Relaxed structures from a DFT study of Zn on Ru's site at the coherent twin boundary on (10-12) in Ru (P63/mmc)

They can include metastable forms and reference structures, such as a clean host or a free molecule. Learned potentials proposed many of the starting structures, and made any amorphous part.

A guest at one site (Ru263Zn), relaxed in r2SCAN:
264
Lattice="8.1128 -6.3332 0 8.1128 6.3332 0 0 0 34.8499" pbc="T T T"
Ru 2.705 -0.399 0.462
Ru 5.409 -0.398 0.466
Ru 8.114 -0.398 0.467
Ru 10.816 -0.398 0.467
Ru 13.521 -0.398 0.466
Ru 8.112 5.934 0.462
Ru 8.114 -4.15 0.982
Ru 10.816 -4.15 0.982
Ru 5.408 -4.146 0.986
Ru 5.409 2.188 0.986
Ru 8.113 2.184 0.984
Ru 10.817 2.184 0.984
Ru 4.055 -2.139 2.023
Ru 6.763 -2.139 2.023
Ru 9.465 -2.132 2.035
Ru 12.167 -2.139 2.023
Ru 6.762 4.194 2.023
Ru 9.465 4.192 2.021
Ru 1.352 0.461 2.57
Ru 4.054 0.452 2.56
Ru 6.761 0.455 2.566
Ru 9.465 0.456 2.573
Ru 12.168 0.455 2.566
Ru 14.875 0.452 2.56
Ru 5.406 -3.861 3.62
Ru 8.116 -3.859 3.624
Ru 10.814 -3.859 3.624
Ru 5.411 2.472 3.62
Ru 8.111 2.472 3.618
Ru 10.818 2.472 3.618
Ru 2.705 -1.271 4.112
Ru 5.408 -1.268 4.112
Ru 8.11 -1.276 4.125
Ru 10.82 -1.276 4.125
Ru 13.522 -1.268 4.112
Ru 8.112 5.062 4.112
Ru 1.352 0.72 5.193
Ru 4.055 0.724 5.195
Ru 6.765 0.718 5.198
Ru 9.465 0.712 5.216
Ru 12.165 0.718 5.198
Ru 14.875 0.724 5.195
Ru 4.049 -3.042 5.736
Ru 6.765 -3.032 5.719
Ru 12.165 -3.032 5.719
Ru 6.768 3.291 5.736
Ru 9.465 3.298 5.725
Ru 9.465 -3.023 5.751
Ru 2.705 -1.036 6.695
Ru 5.401 -1.045 6.679
Ru 8.12 -1.037 6.703
Ru 10.81 -1.037 6.703
Ru 13.529 -1.045 6.679
Ru 8.112 5.297 6.695
Ru 8.11 -4.658 7.327
Ru 2.707 1.676 7.327
Ru 5.402 1.704 7.335
Ru 8.105 1.698 7.315
Ru 10.825 1.698 7.315
Ru 13.528 1.704 7.335
Ru 9.465 -2.767 8.64
Ru 4.061 -2.749 8.64
Ru 6.781 -2.741 8.64
Ru 12.149 -2.741 8.64
Ru 1.352 -0.164 8.64
Ru 4.085 -0.162 8.64
Ru 6.704 -0.155 8.64
Ru 12.226 -0.155 8.64
Ru 14.845 -0.162 8.64
Zn 9.465 -0.087 8.64
Ru 6.756 3.584 8.64
Ru 9.465 3.588 8.64
Ru 5.402 1.704 9.944
Ru 13.528 1.704 9.944
Ru 8.11 -4.658 9.952
Ru 2.707 1.676 9.952
Ru 8.105 1.698 9.964
Ru 10.825 1.698 9.964
Ru 2.705 -1.036 10.584
Ru 5.401 -1.045 10.6
Ru 8.12 -1.037 10.576
Ru 10.81 -1.037 10.576
Ru 13.529 -1.045 10.6
Ru 8.112 5.297 10.584
Ru 4.049 -3.042 11.543
Ru 9.465 -3.023 11.528
Ru 6.768 3.291 11.543
Ru 6.765 -3.032 11.56
Ru 12.165 -3.032 11.56
Ru 9.465 3.298 11.555
Ru 1.352 0.72 12.087
Ru 4.055 0.724 12.085
Ru 6.765 0.718 12.081
Ru 9.465 0.712 12.063
Ru 12.165 0.718 12.081
Ru 14.875 0.724 12.085
Ru 2.705 -1.271 13.167
Ru 5.408 -1.268 13.168
Ru 8.11 -1.276 13.154
Ru 10.82 -1.276 13.154
Ru 13.522 -1.268 13.168
Ru 8.112 5.062 13.167
Ru 5.406 -3.861 13.659
Ru 8.116 -3.859 13.656
Ru 10.814 -3.859 13.656
Ru 5.411 2.472 13.659
Ru 8.111 2.472 13.661
Ru 10.818 2.472 13.661
Ru 1.352 0.461 14.71
Ru 4.054 0.452 14.72
Ru 6.761 0.455 14.713
Ru 9.465 0.456 14.707
Ru 12.168 0.455 14.713
Ru 14.875 0.452 14.72
Ru 9.465 -2.132 15.244
Ru 4.055 -2.139 15.256
Ru 6.763 -2.139 15.256
Ru 12.167 -2.139 15.256
Ru 6.762 4.194 15.256
Ru 9.465 4.192 15.258
Ru 8.114 -4.15 16.297
Ru 10.816 -4.15 16.297
Ru 5.408 -4.146 16.294
Ru 5.409 2.188 16.294
Ru 8.113 2.184 16.295
Ru 10.817 2.184 16.295
Ru 2.705 -0.399 16.817
Ru 5.409 -0.398 16.813
Ru 8.114 -0.398 16.812
Ru 10.816 -0.398 16.812
Ru 13.521 -0.398 16.813
Ru 8.112 5.934 16.817
Ru 4.057 -2.419 17.882
Ru 6.761 -2.416 17.88
Ru 9.465 -2.418 17.876
Ru 12.169 -2.416 17.88
Ru 6.761 3.915 17.882
Ru 9.465 3.92 17.878
Ru 6.761 -5.002 18.4
Ru 9.465 -5.002 18.4
Ru 4.056 1.332 18.4
Ru 6.761 1.333 18.399
Ru 9.465 1.332 18.4
Ru 12.169 1.333 18.399
Ru 2.704 -0.678 19.44
Ru 5.409 -0.677 19.438
Ru 8.113 -0.677 19.438
Ru 10.817 -0.677 19.438
Ru 13.521 -0.677 19.438
Ru 8.113 5.656 19.44
Ru 5.408 -3.27 19.98
Ru 8.113 -3.27 19.979
Ru 10.817 -3.27 19.979
Ru 5.409 3.063 19.98
Ru 8.113 3.063 19.979
Ru 10.817 3.063 19.979
Ru 1.352 1.044 21.038
Ru 4.057 1.046 21.037
Ru 6.761 1.044 21.037
Ru 9.465 1.045 21.038
Ru 12.169 1.044 21.037
Ru 14.873 1.046 21.037
Ru 4.056 -1.544 21.533
Ru 6.761 -1.544 21.531
Ru 9.465 -1.544 21.531
Ru 12.169 -1.544 21.531
Ru 6.761 4.789 21.533
Ru 9.465 4.789 21.531
Ru 5.409 -3.533 22.612
Ru 8.113 -3.534 22.611
Ru 10.817 -3.534 22.611
Ru 5.408 2.8 22.612
Ru 8.113 2.799 22.612
Ru 10.817 2.799 22.612
Ru 8.113 -6.115 23.143
Ru 2.704 0.218 23.143
Ru 5.409 0.218 23.143
Ru 8.112 0.218 23.143
Ru 10.818 0.218 23.143
Ru 13.521 0.218 23.143
Ru 4.057 -1.78 24.112
Ru 6.761 -1.78 24.113
Ru 9.465 -1.78 24.111
Ru 12.169 -1.78 24.113
Ru 6.76 4.554 24.112
Ru 9.465 4.552 24.113
Ru 6.761 -4.508 24.754
Ru 9.465 -4.509 24.755
Ru 4.056 1.825 24.754
Ru 6.761 1.823 24.755
Ru 9.465 1.826 24.753
Ru 12.169 1.823 24.755
Ru 5.408 -2.656 26.065
Ru 8.114 -2.656 26.065
Ru 10.816 -2.656 26.065
Ru 2.704 -0.066 26.065
Ru 5.408 -0.067 26.065
Ru 8.113 -0.066 26.065
Ru 10.817 -0.066 26.065
Ru 13.522 -0.067 26.065
Ru 5.409 3.677 26.065
Ru 8.112 3.677 26.065
Ru 10.818 3.677 26.065
Ru 8.113 6.267 26.065
Ru 6.761 -4.508 27.375
Ru 9.465 -4.509 27.374
Ru 4.056 1.825 27.375
Ru 6.761 1.823 27.374
Ru 9.465 1.826 27.376
Ru 12.169 1.823 27.374
Ru 4.057 -1.78 28.017
Ru 6.761 -1.78 28.017
Ru 9.465 -1.78 28.018
Ru 12.169 -1.78 28.017
Ru 6.76 4.554 28.017
Ru 9.465 4.552 28.016
Ru 8.113 -6.115 28.986
Ru 2.704 0.218 28.986
Ru 5.409 0.218 28.986
Ru 8.112 0.218 28.986
Ru 10.818 0.218 28.986
Ru 13.521 0.218 28.986
Ru 5.409 -3.533 29.517
Ru 8.113 -3.534 29.518
Ru 10.817 -3.534 29.518
Ru 5.408 2.8 29.517
Ru 8.113 2.799 29.517
Ru 10.817 2.799 29.517
Ru 4.056 -1.544 30.596
Ru 6.761 -1.544 30.598
Ru 9.465 -1.544 30.598
Ru 12.169 -1.544 30.598
Ru 6.761 4.789 30.596
Ru 9.465 4.789 30.598
Ru 1.352 1.044 31.091
Ru 4.057 1.046 31.092
Ru 6.761 1.044 31.092
Ru 9.465 1.045 31.091
Ru 12.169 1.044 31.092
Ru 14.873 1.046 31.092
Ru 5.408 -3.27 32.149
Ru 5.409 3.063 32.149
Ru 8.113 -3.27 32.15
Ru 10.817 -3.27 32.15
Ru 8.113 3.063 32.15
Ru 10.817 3.063 32.15
Ru 2.704 -0.678 32.689
Ru 5.409 -0.677 32.691
Ru 8.113 -0.677 32.691
Ru 10.817 -0.677 32.691
Ru 13.521 -0.677 32.691
Ru 8.113 5.656 32.689
Ru 6.761 -5.002 33.729
Ru 9.465 -5.002 33.729
Ru 4.056 1.332 33.729
Ru 6.761 1.333 33.73
Ru 9.465 1.332 33.729
Ru 12.169 1.333 33.73
Ru 4.057 -2.419 34.247
Ru 6.761 -2.416 34.25
Ru 12.169 -2.416 34.25
Ru 6.761 3.915 34.247
Ru 9.465 -2.418 34.253
Ru 9.465 3.92 34.251

A guest at one site (Ru263Zn), relaxed in r2SCAN:
264
Lattice="8.1128 -6.3332 0 8.1128 6.3332 0 0 0 34.8499" pbc="T T T"
Ru 2.704 -0.401 0.453
Ru 5.408 -0.396 0.457
Ru 8.111 -0.397 0.458
Ru 10.819 -0.397 0.458
Ru 13.522 -0.396 0.457
Ru 8.113 5.932 0.453
Ru 5.409 -4.145 0.978
Ru 8.112 -4.149 0.971
Ru 10.818 -4.149 0.971
Ru 5.408 2.188 0.978
Ru 8.112 2.184 0.974
Ru 10.818 2.184 0.974
Ru 4.056 -2.139 2.013
Ru 6.759 -2.137 2.012
Ru 9.465 -2.139 2.011
Ru 12.171 -2.137 2.012
Ru 6.761 4.194 2.013
Ru 9.465 4.198 2.018
Ru 1.352 0.456 2.554
Ru 4.058 0.458 2.561
Ru 6.759 0.456 2.557
Ru 9.465 0.457 2.555
Ru 12.171 0.456 2.557
Ru 14.872 0.458 2.561
Ru 5.409 -3.859 3.614
Ru 8.111 -3.862 3.6
Ru 10.819 -3.862 3.6
Ru 5.408 2.474 3.614
Ru 8.113 2.473 3.611
Ru 10.817 2.473 3.611
Ru 2.706 -1.271 4.105
Ru 5.409 -1.27 4.107
Ru 8.111 -1.27 4.098
Ru 10.819 -1.27 4.098
Ru 13.521 -1.27 4.107
Ru 8.111 5.062 4.105
Ru 1.352 0.73 5.184
Ru 4.059 0.725 5.187
Ru 6.766 0.714 5.194
Ru 9.465 0.724 5.184
Ru 12.164 0.714 5.194
Ru 14.871 0.725 5.187
Ru 4.056 -3.036 5.719
Ru 6.766 -3.032 5.719
Ru 9.465 -3.04 5.681
Ru 12.164 -3.032 5.719
Ru 6.761 3.297 5.719
Ru 9.465 3.311 5.722
Ru 2.702 -1.038 6.688
Ru 5.411 -1.042 6.691
Ru 8.109 -1.024 6.676
Ru 10.821 -1.024 6.676
Ru 13.519 -1.042 6.691
Ru 8.115 5.295 6.688
Ru 8.105 -4.688 7.275
Ru 2.712 1.645 7.275
Ru 5.4 1.697 7.331
Ru 8.115 1.7 7.331
Ru 10.815 1.7 7.331
Ru 13.53 1.697 7.331
Ru 4.077 -2.751 8.64
Zn 9.465 -2.764 8.64
Ru 6.768 -2.727 8.64
Ru 12.162 -2.727 8.64
Ru 1.352 -0.156 8.64
Ru 4.059 -0.164 8.64
Ru 9.465 -0.173 8.64
Ru 14.871 -0.164 8.64
Ru 6.763 -0.148 8.64
Ru 12.167 -0.148 8.64
Ru 6.74 3.583 8.64
Ru 9.465 3.594 8.64
Ru 5.4 1.697 9.948
Ru 8.115 1.7 9.948
Ru 10.815 1.7 9.948
Ru 13.53 1.697 9.948
Ru 8.105 -4.688 10.005
Ru 2.712 1.645 10.005
Ru 2.702 -1.038 10.592
Ru 5.411 -1.042 10.588
Ru 8.109 -1.024 10.603
Ru 10.821 -1.024 10.603
Ru 13.519 -1.042 10.588
Ru 8.115 5.295 10.592
Ru 4.056 -3.036 11.56
Ru 6.766 -3.032 11.56
Ru 9.465 -3.04 11.599
Ru 12.164 -3.032 11.56
Ru 6.761 3.297 11.56
Ru 9.465 3.311 11.557
Ru 1.352 0.73 12.095
Ru 4.059 0.725 12.093
Ru 6.766 0.714 12.085
Ru 9.465 0.724 12.095
Ru 12.164 0.714 12.085
Ru 14.871 0.725 12.093
Ru 2.706 -1.271 13.174
Ru 5.409 -1.27 13.172
Ru 8.111 -1.27 13.181
Ru 10.819 -1.27 13.181
Ru 13.521 -1.27 13.172
Ru 8.111 5.062 13.174
Ru 5.409 -3.859 13.665
Ru 8.111 -3.862 13.679
Ru 10.819 -3.862 13.679
Ru 5.408 2.474 13.665
Ru 8.113 2.473 13.668
Ru 10.817 2.473 13.668
Ru 1.352 0.456 14.726
Ru 4.058 0.458 14.718
Ru 6.759 0.456 14.722
Ru 9.465 0.457 14.724
Ru 12.171 0.456 14.722
Ru 14.872 0.458 14.718
Ru 4.056 -2.139 15.266
Ru 6.759 -2.137 15.267
Ru 9.465 -2.139 15.269
Ru 12.171 -2.137 15.267
Ru 6.761 4.194 15.266
Ru 9.465 4.198 15.261
Ru 5.409 -4.145 16.302
Ru 8.112 -4.149 16.308
Ru 10.818 -4.149 16.308
Ru 5.408 2.188 16.302
Ru 8.112 2.184 16.305
Ru 10.818 2.184 16.305
Ru 2.704 -0.401 16.826
Ru 5.408 -0.396 16.822
Ru 8.111 -0.397 16.821
Ru 10.819 -0.397 16.821
Ru 13.522 -0.396 16.822
Ru 8.113 5.932 16.826
Ru 4.057 -2.416 17.887
Ru 6.761 -2.417 17.89
Ru 9.465 -2.417 17.889
Ru 12.169 -2.417 17.89
Ru 6.76 3.918 17.887
Ru 9.465 3.917 17.888
Ru 6.76 -5.001 18.408
Ru 9.465 -5.003 18.409
Ru 4.057 1.333 18.408
Ru 6.76 1.333 18.407
Ru 9.465 1.336 18.404
Ru 12.17 1.333 18.407
Ru 2.705 -0.677 19.446
Ru 5.408 -0.677 19.446
Ru 8.113 -0.677 19.446
Ru 10.817 -0.677 19.446
Ru 13.522 -0.677 19.446
Ru 8.112 5.657 19.446
Ru 5.409 -3.27 19.986
Ru 8.113 -3.27 19.986
Ru 10.817 -3.27 19.986
Ru 5.408 3.063 19.986
Ru 8.113 3.063 19.985
Ru 10.817 3.063 19.985
Ru 1.352 1.046 21.043
Ru 4.056 1.045 21.043
Ru 6.761 1.046 21.042
Ru 9.465 1.045 21.042
Ru 12.169 1.046 21.042
Ru 14.874 1.045 21.043
Ru 4.057 -1.544 21.536
Ru 6.761 -1.544 21.537
Ru 9.465 -1.543 21.537
Ru 12.169 -1.544 21.537
Ru 6.76 4.79 21.536
Ru 9.465 4.789 21.537
Ru 5.409 -3.534 22.616
Ru 8.113 -3.534 22.615
Ru 10.817 -3.534 22.615
Ru 5.409 2.799 22.616
Ru 8.112 2.799 22.615
Ru 10.817 2.799 22.615
Ru 8.113 -6.115 23.147
Ru 2.704 0.218 23.147
Ru 5.409 0.218 23.147
Ru 8.113 0.218 23.147
Ru 10.817 0.218 23.147
Ru 13.521 0.218 23.147
Ru 4.056 -1.78 24.115
Ru 6.761 -1.778 24.115
Ru 9.465 -1.779 24.116
Ru 12.169 -1.778 24.115
Ru 6.761 4.554 24.115
Ru 9.465 4.554 24.115
Ru 6.761 -4.509 24.756
Ru 9.465 -4.508 24.755
Ru 4.056 1.824 24.756
Ru 6.761 1.825 24.755
Ru 9.465 1.824 24.756
Ru 12.169 1.825 24.755
Ru 5.409 -2.656 26.065
Ru 8.112 -2.657 26.065
Ru 10.818 -2.657 26.065
Ru 2.704 -0.068 26.065
Ru 5.409 -0.067 26.065
Ru 8.113 -0.068 26.065
Ru 10.817 -0.068 26.065
Ru 13.521 -0.067 26.065
Ru 5.408 3.677 26.065
Ru 8.113 3.677 26.065
Ru 10.817 3.677 26.065
Ru 8.113 6.266 26.065
Ru 6.761 -4.509 27.373
Ru 9.465 -4.508 27.374
Ru 4.056 1.824 27.373
Ru 6.761 1.825 27.374
Ru 9.465 1.824 27.373
Ru 12.169 1.825 27.374
Ru 4.056 -1.78 28.014
Ru 6.761 -1.778 28.015
Ru 9.465 -1.779 28.014
Ru 12.169 -1.778 28.015
Ru 6.761 4.554 28.014
Ru 9.465 4.554 28.014
Ru 8.113 -6.115 28.982
Ru 2.704 0.218 28.982
Ru 5.409 0.218 28.982
Ru 8.113 0.218 28.982
Ru 10.817 0.218 28.982
Ru 13.521 0.218 28.982
Ru 5.409 -3.534 29.513
Ru 8.113 -3.534 29.514
Ru 10.817 -3.534 29.514
Ru 5.409 2.799 29.513
Ru 8.112 2.799 29.514
Ru 10.817 2.799 29.514
Ru 4.057 -1.544 30.593
Ru 6.761 -1.544 30.592
Ru 9.465 -1.543 30.592
Ru 12.169 -1.544 30.592
Ru 6.76 4.79 30.593
Ru 9.465 4.789 30.592
Ru 1.352 1.046 31.087
Ru 4.056 1.045 31.086
Ru 6.761 1.046 31.088
Ru 9.465 1.045 31.087
Ru 12.169 1.046 31.088
Ru 14.874 1.045 31.086
Ru 5.409 -3.27 32.143
Ru 8.113 -3.27 32.143
Ru 10.817 -3.27 32.143
Ru 5.408 3.063 32.143
Ru 8.113 3.063 32.144
Ru 10.817 3.063 32.144
Ru 2.705 -0.677 32.683
Ru 5.408 -0.677 32.683
Ru 8.113 -0.677 32.683
Ru 10.817 -0.677 32.683
Ru 13.522 -0.677 32.683
Ru 8.112 5.657 32.683
Ru 6.76 -5.001 33.721
Ru 9.465 -5.003 33.72
Ru 4.057 1.333 33.721
Ru 6.76 1.333 33.722
Ru 9.465 1.336 33.726
Ru 12.17 1.333 33.722
Ru 4.057 -2.416 34.242
Ru 6.761 -2.417 34.239
Ru 9.465 -2.417 34.241
Ru 12.169 -2.417 34.239
Ru 6.76 3.918 34.242
Ru 9.465 3.917 34.241

A guest at one site (Ru263Zn), relaxed in r2SCAN:
264
Lattice="8.1128 -6.3332 0 8.1128 6.3332 0 0 0 34.8499" pbc="T T T"
Ru 2.705 -0.412 0.46
Ru 5.408 -0.41 0.463
Ru 8.113 -0.41 0.461
Ru 10.818 -0.41 0.463
Ru 13.521 -0.412 0.46
Ru 8.113 5.927 0.466
Ru 5.409 -4.16 0.978
Ru 8.113 -4.16 0.979
Ru 10.817 -4.16 0.978
Ru 5.41 2.172 0.978
Ru 8.113 2.177 0.985
Ru 10.816 2.172 0.978
Ru 4.06 -2.152 2.015
Ru 6.762 -2.153 2.019
Ru 9.463 -2.153 2.019
Ru 12.165 -2.152 2.015
Ru 6.761 4.183 2.016
Ru 9.465 4.183 2.016
Ru 1.352 0.442 2.559
Ru 4.059 0.445 2.561
Ru 6.758 0.439 2.557
Ru 9.468 0.439 2.557
Ru 12.167 0.445 2.561
Ru 14.874 0.442 2.559
Ru 5.405 -3.877 3.61
Ru 8.113 -3.873 3.612
Ru 10.82 -3.877 3.61
Ru 5.411 2.464 3.619
Ru 8.113 2.456 3.616
Ru 10.815 2.464 3.619
Ru 2.707 -1.284 4.105
Ru 5.416 -1.294 4.128
Ru 8.113 -1.281 4.115
Ru 10.809 -1.294 4.128
Ru 13.519 -1.284 4.105
Ru 8.113 5.044 4.118
Ru 1.347 0.679 5.183
Ru 4.058 0.707 5.188
Ru 6.761 0.705 5.197
Ru 9.465 0.705 5.197
Ru 12.167 0.707 5.188
Ru 14.878 0.679 5.183
Ru 4.056 -3.04 5.713
Ru 6.754 -3.038 5.697
Ru 9.471 -3.038 5.697
Ru 12.17 -3.04 5.713
Ru 6.76 3.284 5.71
Ru 9.466 3.284 5.71
Ru 5.416 -1.054 6.706
Ru 8.113 -1.064 6.693
Ru 10.809 -1.054 6.706
Ru 2.704 -1.04 6.681
Ru 13.521 -1.04 6.681
Ru 8.113 5.263 6.683
Zn 8.113 -4.587 7.318
Ru 2.737 1.708 7.333
Ru 5.387 1.699 7.336
Ru 8.113 1.709 7.344
Ru 10.839 1.699 7.336
Ru 13.489 1.708 7.333
Ru 4.052 -2.747 8.642
Ru 12.174 -2.747 8.642
Ru 4.046 -0.159 8.634
Ru 12.18 -0.159 8.634
Ru 1.361 -0.129 8.619
Ru 6.774 -0.13 8.637
Ru 9.451 -0.13 8.637
Ru 14.865 -0.129 8.619
Ru 6.76 3.592 8.65
Ru 9.466 3.592 8.65
Ru 6.751 -2.684 8.725
Ru 9.475 -2.684 8.725
Ru 8.113 -4.685 10.001
Ru 2.702 1.705 9.951
Ru 5.406 1.694 9.958
Ru 8.113 1.709 9.955
Ru 10.82 1.694 9.958
Ru 13.524 1.705 9.951
Ru 2.693 -1.02 10.581
Ru 5.418 -1.026 10.58
Ru 8.113 -1.026 10.589
Ru 10.808 -1.026 10.58
Ru 13.532 -1.02 10.581
Ru 8.113 5.327 10.568
Ru 4.055 -3.018 11.557
Ru 6.761 -3.019 11.558
Ru 9.465 -3.019 11.558
Ru 12.171 -3.018 11.557
Ru 6.761 3.318 11.553
Ru 9.464 3.318 11.553
Ru 1.354 0.728 12.102
Ru 4.052 0.735 12.087
Ru 6.758 0.736 12.096
Ru 9.467 0.736 12.096
Ru 12.173 0.735 12.087
Ru 14.872 0.728 12.102
Ru 2.705 -1.256 13.161
Ru 5.407 -1.258 13.161
Ru 8.113 -1.258 13.166
Ru 10.819 -1.258 13.161
Ru 13.521 -1.256 13.161
Ru 8.113 5.068 13.166
Ru 5.408 -3.847 13.665
Ru 8.113 -3.848 13.666
Ru 10.818 -3.847 13.665
Ru 5.41 2.481 13.661
Ru 8.113 2.489 13.656
Ru 10.816 2.481 13.661
Ru 1.353 0.464 14.723
Ru 4.057 0.463 14.72
Ru 6.761 0.464 14.721
Ru 9.465 0.464 14.721
Ru 12.169 0.463 14.72
Ru 14.873 0.464 14.723
Ru 4.056 -2.127 15.259
Ru 6.759 -2.13 15.26
Ru 9.467 -2.13 15.26
Ru 12.169 -2.127 15.259
Ru 6.762 4.203 15.261
Ru 9.464 4.203 15.261
Ru 5.409 -4.138 16.299
Ru 8.113 -4.138 16.299
Ru 10.817 -4.138 16.299
Ru 5.408 2.197 16.295
Ru 8.113 2.192 16.302
Ru 10.817 2.197 16.295
Ru 2.704 -0.389 16.817
Ru 5.408 -0.389 16.817
Ru 8.113 -0.385 16.815
Ru 10.817 -0.389 16.817
Ru 13.521 -0.389 16.817
Ru 8.113 5.943 16.818
Ru 4.056 -2.411 17.885
Ru 6.761 -2.41 17.883
Ru 9.465 -2.41 17.883
Ru 12.17 -2.411 17.885
Ru 6.76 3.923 17.883
Ru 9.465 3.923 17.883
Ru 6.761 -4.995 18.404
Ru 9.465 -4.995 18.404
Ru 4.057 1.339 18.403
Ru 6.76 1.337 18.403
Ru 9.465 1.337 18.403
Ru 12.169 1.339 18.403
Ru 2.704 -0.671 19.442
Ru 5.409 -0.67 19.44
Ru 8.113 -0.671 19.442
Ru 10.817 -0.67 19.44
Ru 13.521 -0.671 19.442
Ru 8.113 5.663 19.441
Ru 5.409 -3.264 19.982
Ru 8.113 -3.263 19.981
Ru 10.817 -3.264 19.982
Ru 5.408 3.07 19.981
Ru 8.113 3.069 19.982
Ru 10.817 3.07 19.981
Ru 1.352 1.05 21.039
Ru 6.761 1.05 21.039
Ru 9.465 1.05 21.039
Ru 14.874 1.05 21.039
Ru 4.056 1.05 21.04
Ru 12.169 1.05 21.04
Ru 4.057 -1.54 21.534
Ru 6.76 -1.54 21.534
Ru 9.465 -1.54 21.534
Ru 12.169 -1.54 21.534
Ru 6.761 4.793 21.534
Ru 9.465 4.793 21.534
Ru 5.408 -3.53 22.612
Ru 8.113 -3.53 22.614
Ru 10.817 -3.53 22.612
Ru 5.408 2.803 22.613
Ru 8.113 2.803 22.612
Ru 10.817 2.803 22.613
Ru 8.113 -6.111 23.142
Ru 2.704 0.221 23.144
Ru 5.409 0.222 23.142
Ru 8.113 0.22 23.144
Ru 10.817 0.222 23.142
Ru 13.522 0.221 23.144
Ru 4.056 -1.777 24.113
Ru 6.76 -1.777 24.113
Ru 9.465 -1.777 24.113
Ru 12.169 -1.777 24.113
Ru 6.761 4.556 24.114
Ru 9.465 4.556 24.114
Ru 6.761 -4.51 24.755
Ru 9.465 -4.51 24.755
Ru 4.056 1.824 24.755
Ru 6.761 1.824 24.755
Ru 9.465 1.824 24.755
Ru 12.169 1.824 24.755
Ru 5.408 -2.658 26.063
Ru 8.113 -2.657 26.063
Ru 10.817 -2.658 26.063
Ru 2.704 -0.069 26.063
Ru 5.409 -0.068 26.067
Ru 8.113 -0.068 26.063
Ru 10.817 -0.068 26.067
Ru 13.521 -0.069 26.063
Ru 5.409 3.675 26.063
Ru 8.113 3.675 26.063
Ru 10.817 3.675 26.063
Ru 8.113 6.264 26.067
Ru 6.76 -4.511 27.374
Ru 9.465 -4.511 27.374
Ru 4.056 1.821 27.374
Ru 6.761 1.822 27.374
Ru 9.465 1.822 27.374
Ru 12.17 1.821 27.374
Ru 4.056 -1.786 28.015
Ru 6.761 -1.787 28.015
Ru 9.465 -1.787 28.015
Ru 12.169 -1.786 28.015
Ru 6.761 4.548 28.015
Ru 9.465 4.548 28.015
Ru 8.113 -6.121 28.983
Ru 2.704 0.212 28.984
Ru 5.409 0.211 28.981
Ru 8.113 0.212 28.984
Ru 10.817 0.211 28.981
Ru 13.521 0.212 28.984
Ru 5.409 -3.542 29.515
Ru 8.113 -3.541 29.515
Ru 10.817 -3.542 29.515
Ru 5.408 2.793 29.516
Ru 8.113 2.791 29.514
Ru 10.817 2.793 29.516
Ru 4.056 -1.552 30.594
Ru 6.761 -1.552 30.595
Ru 9.465 -1.552 30.595
Ru 12.169 -1.552 30.594
Ru 6.761 4.781 30.594
Ru 9.465 4.781 30.594
Ru 1.353 1.036 31.089
Ru 4.056 1.037 31.088
Ru 6.761 1.036 31.088
Ru 9.465 1.036 31.088
Ru 12.169 1.037 31.088
Ru 14.873 1.036 31.089
Ru 5.408 -3.278 32.148
Ru 8.113 -3.278 32.146
Ru 10.817 -3.278 32.148
Ru 5.408 3.054 32.145
Ru 8.113 3.054 32.147
Ru 10.817 3.054 32.145
Ru 2.704 -0.686 32.687
Ru 5.409 -0.687 32.687
Ru 8.113 -0.682 32.689
Ru 10.817 -0.687 32.687
Ru 13.522 -0.686 32.687
Ru 8.113 5.647 32.688
Ru 6.761 -5.012 33.724
Ru 9.465 -5.012 33.724
Ru 4.057 1.321 33.724
Ru 6.761 1.32 33.723
Ru 9.464 1.32 33.723
Ru 12.169 1.321 33.724
Ru 4.056 -2.428 34.243
Ru 6.76 -2.429 34.245
Ru 9.466 -2.429 34.245
Ru 12.169 -2.428 34.243
Ru 6.761 3.903 34.243
Ru 9.464 3.903 34.243
